Relaxed structures from a DFT study of an O vacancy near the interface of amorphous Al2O3 on amorphous In3GaZn2O8

They can include metastable forms and reference structures, such as a clean host or a free molecule. Learned potentials proposed many of the starting structures, and made any amorphous part.

A periodic cell (Al104Ga20In60O315Zn40, charge +2), relaxed in HSE06:
539
Lattice="11 11 0 -11 11 0 0 0 26.1985" pbc="T T T"
O -3.465 9.454 0.25
O 0.334 10.046 0.202
O 0.328 21.058 0.204
O 7.535 9.462 0.253
In -2.748 3.509 0.392
In -2.751 14.513 0.402
O -5.462 7.171 0.61
O 5.537 7.167 0.603
In 2.585 14.759 0.647
In 2.581 3.761 0.651
Zn -4.082 11.214 0.802
Zn 6.917 11.221 0.804
Zn 3.609 11.338 0.775
Zn -7.417 11.354 0.759
O -1.766 5.165 1.021
Ga -5.255 5.291 1.041
O -1.754 16.164 1.024
Ga -5.255 16.289 1.047
In 3.474 7.462 1.095
O 1.322 7.697 1.139
In -1.62 9.083 1.085
O 5.999 14.195 1.145
In 3.474 18.465 1.087
O 1.323 18.709 1.135
In -1.618 20.094 1.084
O -5.008 14.191 1.151
O 3.873 5.221 1.416
In 0.096 6.004 1.412
O 3.874 16.221 1.416
In 0.105 17.011 1.407
Zn 0.067 2.422 1.608
Zn 0.064 13.434 1.605
O -1.804 2.254 1.715
O -7.727 9.685 1.737
O 3.274 9.67 1.748
O -1.805 13.26 1.722
Zn -9.663 9.705 1.942
Zn 1.337 9.701 1.941
O -7.689 13.046 1.912
O 3.309 13.043 1.914
O 1.052 3.985 2.27
O 1.049 14.999 2.269
O -1.54 7.484 2.414
O -5.123 11.125 2.449
O 5.852 11.139 2.439
O -1.533 18.489 2.407
O -2.134 10.493 2.587
O 8.862 10.504 2.583
O -10.116 11.8 2.57
O 0.864 11.802 2.561
Zn -2.539 5.726 2.718
Zn -2.525 16.728 2.717
O -4.481 5.667 2.764
In -5.64 13.126 2.794
In 5.359 13.141 2.781
O -4.465 16.667 2.757
O -7.059 7.282 3.142
O 3.936 7.266 3.151
Zn 4.135 5.179 3.412
Zn 4.152 16.191 3.413
Zn -2.117 2.718 3.54
In -6.705 9.473 3.549
Ga -0.66 11.094 3.495
Ga 10.339 11.105 3.484
Ga -8.632 12.541 3.469
Ga 2.35 12.534 3.454
O 0.583 6.504 3.611
O 0.259 9.441 3.626
In 4.273 9.448 3.576
Zn -2.101 13.714 3.552
O 0.588 17.527 3.624
O 0.251 20.451 3.623
O -1.557 4.503 4.02
O -3.828 12.975 3.96
O 7.166 12.97 3.956
O -1.546 15.506 4.032
Ga -0.789 7.73 4.117
Ga -0.788 18.751 4.109
O 6.149 8.941 4.187
O -4.856 8.955 4.237
In -3.712 10.703 4.161
In 7.259 10.713 4.151
O -6.258 14.521 4.205
O 4.72 14.51 4.203
In 0.658 4.444 4.311
Zn 2.331 7.105 4.287
O 3.506 11.342 4.294
O -7.398 11.397 4.278
In 0.659 15.467 4.311
Zn 2.347 18.123 4.284
O -0.952 1.483 4.615
In -4.561 6.922 4.589
In 6.431 6.917 4.571
O -0.976 12.458 4.635
O 2.681 5.278 4.835
O 2.682 16.287 4.831
O 1.792 2.588 4.871
O 1.769 13.589 4.852
O -2.451 7.14 5.015
O -2.456 18.155 5.005
O -8.031 8.741 5.2
O 2.977 8.688 5.238
Zn 1.213 9.477 5.355
Zn 1.197 20.496 5.364
O -2.174 10.154 5.62
O 8.796 10.192 5.609
In -4.641 13.919 5.628
In 6.322 13.885 5.625
O -4.154 5.003 5.689
O -4.125 16.018 5.69
O -0.138 8.097 5.891
O -0.174 19.142 5.895
In -2.041 5.002 6.045
Zn -6.6 11.544 6.036
O -4.554 11.542 6.044
Zn 4.311 11.507 6.046
O 6.327 11.497 5.994
In 3.145 14.843 6.145
In -2.022 16.03 6.052
In 3.17 3.862 6.167
O 0.105 4.848 6.288
O -5.814 6.978 6.29
O 5.248 7.003 6.316
O 0.116 15.883 6.305
Zn 1.161 12.556 6.443
Zn 1.184 1.615 6.506
In -1.917 12.035 6.495
In 9.163 12.063 6.481
O -6.42 13.412 6.632
O 4.532 13.388 6.626
O -2.871 2.962 6.751
O 1.253 10.641 6.841
O -9.791 10.687 6.83
O -2.849 13.989 6.802
In -2.153 19.435 6.817
In -2.103 8.407 6.86
Zn 0.39 6.57 7.049
Zn 0.397 17.623 7.043
In -7.074 8.338 7.087
In 3.905 8.268 7.14
Zn -5.159 5.48 7.304
Zn -5.103 16.499 7.329
O -0.372 1.981 7.522
O -0.387 12.91 7.465
O -1.649 6.415 7.639
O 4.306 10.314 7.637
O -6.643 10.357 7.615
O -1.636 17.479 7.641
O 2.159 2.852 7.726
O 2.119 13.813 7.692
O 1.815 18.84 7.81
O 1.816 7.754 7.869
O -3.81 8.786 8
In 6.428 10.801 8.009
O 4.213 4.739 8.083
O 7.216 8.81 8.063
In -4.525 10.807 8.054
O 4.176 15.707 8.111
Ga 0.934 9.457 8.174
Ga 0.95 20.53 8.193
O 8.344 11.607 8.399
O -2.617 11.611 8.501
O -0.795 9.091 8.73
In -6.971 13.58 8.703
In 3.983 13.575 8.7
In 7.786 13.783 8.846
O -0.805 20.278 8.816
O -4.168 4.84 8.928
O 5.933 12.77 8.946
In -3.194 13.838 8.899
O -4.124 15.848 8.945
O -5.024 12.758 8.986
In 0.355 13.957 8.994
In 0.385 3.028 9.08
Zn -2.346 5.608 9.25
O -6.626 8.115 9.223
Zn -2.338 16.658 9.237
O 4.389 8.06 9.266
O -1.559 3.847 9.698
Zn 2.406 18.647 9.733
Zn 2.245 7.516 9.812
O -9.139 9.718 9.799
O 1.807 9.691 9.801
In 3.921 10.139 9.848
O -1.448 14.932 9.758
In -4.429 8.186 9.883
In 6.541 8.229 9.947
In -7.009 10.192 9.867
In 4.806 5.258 10.037
O -7.724 12.14 10.022
In 4.917 16.189 10.042
O 3.241 12.136 10.051
O -4.906 10.206 10.229
O 6.013 10.27 10.206
In 9.31 11.102 10.153
Ga -0.86 8.098 10.316
O 1.82 14.632 10.316
Ga -0.855 19.14 10.307
O -0.126 1.364 10.382
O 1.79 3.79 10.371
O -2.499 7.22 10.41
In -1.815 11.214 10.35
O -0.162 12.408 10.415
O 0.559 18.01 10.401
O -2.479 18.251 10.425
Zn 1.452 11.427 10.649
O 0.511 6.96 10.666
Zn -9.483 11.46 10.685
O -6.399 14.324 10.731
O 4.586 14.298 10.798
Zn 5.978 12.625 10.932
O 7.977 12.662 10.892
O 3.185 6.331 11.041
Zn -5.023 12.816 10.985
O -3.005 12.895 10.967
O 3.221 17.311 10.983
O -5.002 6.557 11.146
O 6.018 6.516 11.16
In 1.387 16.362 11.307
O -1.17 9.563 11.521
Ga 2.982 13.67 11.527
Ga -8.053 13.803 11.539
O -1.082 20.526 11.572
In -1.758 2.966 11.838
In 1.384 5.338 11.844
In -1.591 14.131 11.918
O -7.345 9.52 12.016
O 3.646 9.542 12.012
Zn -3.128 6.401 12.143
Zn -3.128 17.446 12.136
In -6.532 7.514 12.276
In 4.45 7.501 12.251
O -8.916 12.344 12.328
O 2.01 12.301 12.326
O -0.171 4.022 12.436
O -0.001 15.383 12.521
O -3.055 4.535 12.574
O 6.18 8.637 12.608
O -4.829 8.606 12.748
O -5.646 12.261 12.705
O 5.243 12.277 12.686
O -2.921 15.615 12.711
O 2.845 4.127 12.816
Zn -5.533 10.376 12.787
Zn 5.406 10.393 12.754
O 2.688 15.09 12.907
O -1.003 1.428 13.334
Ga -1.108 8.951 13.301
O -1.042 12.461 13.267
Ga -1.075 19.919 13.345
O -2.363 7.609 13.496
O -2.391 18.628 13.519
Ga 0.824 1.403 13.618
Ga 0.749 12.242 13.623
O 0.577 8.313 13.726
In -8.618 9.32 13.655
In 2.424 9.362 13.673
Al 1.142 15.088 13.799
O 0.563 19.135 13.807
O 3.434 7.499 14.001
O 3.389 18.434 13.998
O 0.906 5.627 14.07
O 5.646 14.933 14.135
Al -0.05 4.186 14.166
Ga 5.828 13.087 14.203
O -5.451 14.882 14.191
Al -3.728 15.263 14.207
Al -3.487 4.219 14.254
Ga -5.112 13.016 14.257
Zn 3.917 15.681 14.283
Zn 3.695 4.438 14.405
In 7.04 8.581 14.497
O -9.733 10.853 14.529
O 7.635 13.422 14.481
In -3.906 8.564 14.602
O 1.274 10.818 14.592
O -3.32 13.558 14.563
O 6.275 10.477 14.674
O -4.615 10.558 14.674
O 1.003 13.671 14.72
O 0.925 2.844 14.756
O -1.583 9.955 14.812
O 9.38 9.907 14.851
O 1.253 16.388 14.883
O -1.585 4.48 15
Al 0.688 7.054 14.977
In -1.931 12.104 15.211
In 9.098 12.104 15.211
Al 0.712 18.011 15.197
O -3.755 5.671 15.356
O -3.67 16.648 15.359
O 3.048 9.346 15.734
O -7.883 9.413 15.656
O 4.023 5.76 15.915
Al -2.066 5.928 15.948
O -0.857 7.241 15.863
Al 3.608 7.604 15.85
Al -7.354 7.661 15.89
O -5.391 7.682 15.929
O 5.635 7.653 15.901
O 5.196 12.607 15.924
O 4.008 16.786 15.902
O -5.764 12.589 15.963
O -0.857 18.235 15.998
O 1.893 6.882 16.227
Al -9.154 10.509 16.241
O 2.99 3.532 16.282
Al -1.271 8.965 16.303
Al 1.796 10.472 16.309
Al -4.861 11.075 16.322
Al 6.088 11.1 16.293
O 2.932 14.521 16.293
Al -1.213 19.995 16.331
Al 5.74 5.81 16.36
Al -5.264 5.856 16.405
Al -2.437 17.484 16.447
O 1.939 18.099 16.434
Al 1.191 2.623 16.527
Al 1.2 13.614 16.512
O -2.965 8.516 16.612
O -0.674 13.084 16.607
Al 2.239 16.222 16.572
O -0.648 2.05 16.69
Al 2.315 5.186 16.708
O 8.089 8.3 16.651
O -3.181 11.401 16.806
O 7.795 11.356 16.781
O -8.944 12.129 16.85
O 1.991 12.102 16.911
O 0.304 20.728 16.926
O 0.618 4.309 17.03
O 0.252 9.686 16.963
Al -6.497 13.871 16.983
Al 4.456 13.893 16.972
O -5.276 15.18 17.226
O 0.563 15.219 17.161
O 5.694 15.179 17.212
Al -1.258 3.555 17.415
O 5.456 9.841 17.366
O -5.516 9.852 17.389
O -2.128 16.059 17.418
O -2.142 5.128 17.522
Al -4.498 8.271 17.496
Al 6.443 8.285 17.475
Al -1.192 14.529 17.496
O 8.004 13.857 17.829
O -4.24 17.409 17.84
O 3.886 7.726 17.87
O -7.066 7.762 17.888
O -2.963 13.827 17.888
O -4.39 6.406 17.952
Al -3.771 4.437 18.106
Al -3.73 15.37 18.106
O -8.406 10.247 18.187
O 2.556 10.226 18.217
Al 7.887 12.202 18.344
Al -6.903 9.414 18.373
Al 4.057 9.396 18.354
Al -3.093 12.179 18.387
O 2.51 16.298 18.363
O 2.518 5.296 18.451
O -6.817 13.039 18.473
O 4.168 13.015 18.456
Al 0.802 9.602 18.705
Al -8.477 12.118 18.709
Al 2.502 12.112 18.741
Al 0.846 20.611 18.664
O 1.399 2.565 18.763
O 1.393 13.539 18.87
Al 2.701 17.95 18.869
Al 2.699 6.953 18.953
Al 1.077 4.365 19.094
O 6.434 11.586 19.148
Al 1.122 15.36 19.062
O -0.827 3.478 19.191
O 1.315 7.982 19.164
O -4.212 8.544 19.249
O 6.758 8.514 19.215
O -4.56 11.59 19.179
O 1.329 19 19.172
O -0.855 20.085 19.233
O -0.864 9.076 19.308
O 9.314 11.861 19.34
O -0.863 14.455 19.272
O 0.004 5.74 19.445
O -1.672 11.852 19.385
O 0.022 16.729 19.447
Al -0.134 1.838 19.526
O -10.214 11.204 19.54
O 0.773 11.186 19.604
Al -0.129 12.836 19.62
Al -3.818 6.81 19.686
Al -3.799 17.793 19.679
O -3.522 15.778 19.834
O -3.536 4.743 19.858
Al -0.362 7.422 19.918
Al -0.325 18.429 19.893
Al -1.605 5.036 19.959
O -2.107 6.803 20.026
Al -5.946 12.55 19.985
Al 5.046 12.544 19.968
Al -1.571 16.033 19.991
O -2.082 17.812 19.959
O -6.493 9.386 20.15
O 4.498 9.365 20.134
Al 9.466 10.335 20.243
Al -4.648 9.993 20.314
Al 6.341 9.988 20.289
Al -1.534 10.334 20.298
O -7.672 11.883 20.397
O 3.335 11.869 20.406
O 3.413 6.774 20.548
O 3.41 17.779 20.499
O 5.903 6.394 20.838
O 1.816 4.306 20.893
O -5.094 6.402 20.869
O 1.832 15.309 20.887
O 7.951 10.183 21.032
O 5.881 13.841 20.962
O -5.101 13.853 20.966
O -3.054 10.216 21.081
O 0.429 1.901 21.254
Al -6.21 7.774 21.272
Al 4.797 7.769 21.294
O 0.423 12.889 21.337
Al -4.91 15.649 21.337
Al 6.099 15.647 21.321
O -5.459 11.391 21.399
O 5.552 11.371 21.38
O -8.947 9.828 21.544
Al -7.233 10.491 21.489
Al 3.767 10.48 21.493
Al -10.067 11.19 21.458
Al 0.931 11.175 21.514
O -1.198 4.639 21.635
Al 2.91 5.497 21.644
O 0.122 7.42 21.626
O 2.054 9.814 21.566
Al 2.92 16.514 21.614
O 0.109 18.436 21.616
O 10.388 10.404 21.719
O -1.204 15.665 21.664
O -0.615 10.398 21.773
O 6.143 8.794 21.938
O -4.87 8.807 21.954
Al 1.343 3.096 22.086
Al 1.365 14.111 22.093
O 4.332 4.579 22.212
O 4.332 15.588 22.206
Al -4.515 12.693 22.314
Al 6.478 12.694 22.299
Al 1.665 8.148 22.399
Al 1.667 19.158 22.377
Al 0.074 5.754 22.528
Al 0.082 16.77 22.54
O -7.408 8.264 22.564
O 3.6 8.267 22.579
Al 7.525 9.582 22.638
Al -3.486 9.579 22.667
O -2.86 13.302 22.704
O 8.138 13.295 22.686
O -3.855 4.854 22.828
O 1.855 6.298 22.802
O -3.852 15.866 22.831
O 1.858 17.314 22.776
Al -2.217 4.096 22.978
O -8.267 13.419 23.008
O 2.74 13.419 23.02
Al -2.218 15.098 22.997
O 0.606 4.044 23.326
O -7.054 10.915 23.294
O 3.957 10.92 23.294
O 0.619 15.063 23.329
O -10.015 11.419 23.415
Al -0.586 20.994 23.418
O -2.072 8.893 23.486
Al -0.598 9.978 23.462
O 7.003 11.084 23.548
O 1.005 11.395 23.46
Al -6.886 14.4 23.522
Al 4.12 14.41 23.516
O -2.06 19.902 23.456
O -4.003 11.09 23.567
O -5.444 13.388 23.692
O 5.557 13.386 23.685
O -1.218 5.882 23.771
O -1.204 16.899 23.789
O 0.698 8.781 23.866
Al -8.386 11.86 23.871
Al 2.633 11.864 23.895
O 0.705 19.802 23.851
O -6.036 6.435 24.091
O 4.972 6.439 24.072
Al -4.492 5.757 24.234
Al -6.898 7.904 24.198
Al 4.108 7.905 24.211
Al -4.485 16.766 24.244
Al -5.621 10.805 24.342
Al 5.391 10.805 24.339
Al -2.478 12.505 24.267
Al 8.518 12.505 24.252
Al -1.796 7.37 24.425
Al -1.791 18.391 24.42
O 9.803 11.314 24.549
O -1.685 3.352 24.595
O -1.196 11.316 24.574
O -1.679 14.36 24.607
O -3.491 7.107 24.838
O -5.65 9.097 24.796
O 5.354 9.099 24.801
O -3.485 18.121 24.837
Al 0.049 3.824 24.959
Al 0.058 14.833 24.961
Al 0.496 0.589 25.349
O 2.785 8.043 25.346
O -7.011 14.385 25.304
O 3.995 14.388 25.3
O 2.782 19.052 25.339
Al 0.514 11.588 25.36
O -8.687 11.609 25.543
O -4.427 4.612 25.581
Al 0.981 8.39 25.626
O 2.332 11.617 25.569
O 7.441 12.784 25.646
Al -5.334 13.578 25.599
Al 5.671 13.583 25.589
O -4.424 15.618 25.589
Al 0.98 19.407 25.616
O -3.562 12.787 25.655
O 0.414 2.304 25.847
O -0.783 7.764 25.806
Al -4.495 8.208 25.809
Al 6.509 8.214 25.815
O -5.833 11.755 25.831
O 5.174 11.756 25.826
O 0.427 13.311 25.848
O -0.78 18.785 25.8
O 1 4.914 25.97
O 1.011 15.922 25.97
